Relaxed crystal structures

Cs2PdCl2F2 (Cmmm), relaxed in r2SCAN+rVV10:
{"group": "Cmmm", "cell": {"a": 8.236, "b": 11.012, "c": 4.189}, "sites": [["Cs", "4e", 0.25, 0.25, 0], ["Pd", "2c", 0.5, 0, 0.5], ["Cl", "4h", 0.2192, 0, 0.5], ["F", "4j", 0, 0.3203, 0.5]]}

SnCl2F2 (I4/mmm), relaxed in r2SCAN+rVV10:
{"group": "I4/mmm", "cell": {"a": 4.142, "c": 13.768}, "sites": [["Sn", "2a", 0, 0, 0], ["F", "4c", 0, 0.5, 0], ["Cl", "4e", 0, 0, 0.166]]}

SnClF3 (I4mm), relaxed in r2SCAN+rVV10:
{"group": "I4mm", "cell": {"a": 4.119, "c": 11.04}, "sites": [["Sn", "2a", 0, 0, 0], ["F", "4b", 0, 0.5, -0.0105], ["Cl", "2a", 0, 0, 0.2049], ["F", "2a", 0, 0, -0.1701]]}

PbCl2F2 (I4/mmm), relaxed in r2SCAN+rVV10:
{"group": "I4/mmm", "cell": {"a": 4.369, "c": 13.556}, "sites": [["Pb", "2a", 0, 0, 0], ["F", "4c", 0, 0.5, 0], ["Cl", "4e", 0, 0, 0.1738]]}

TiCl2F2 (I4/mmm), relaxed in r2SCAN+rVV10:
{"group": "I4/mmm", "cell": {"a": 3.873, "c": 13.802}, "sites": [["Ti", "2a", 0, 0, 0], ["F", "4c", 0, 0.5, 0], ["Cl", "4e", 0, 0, 0.1614]]}
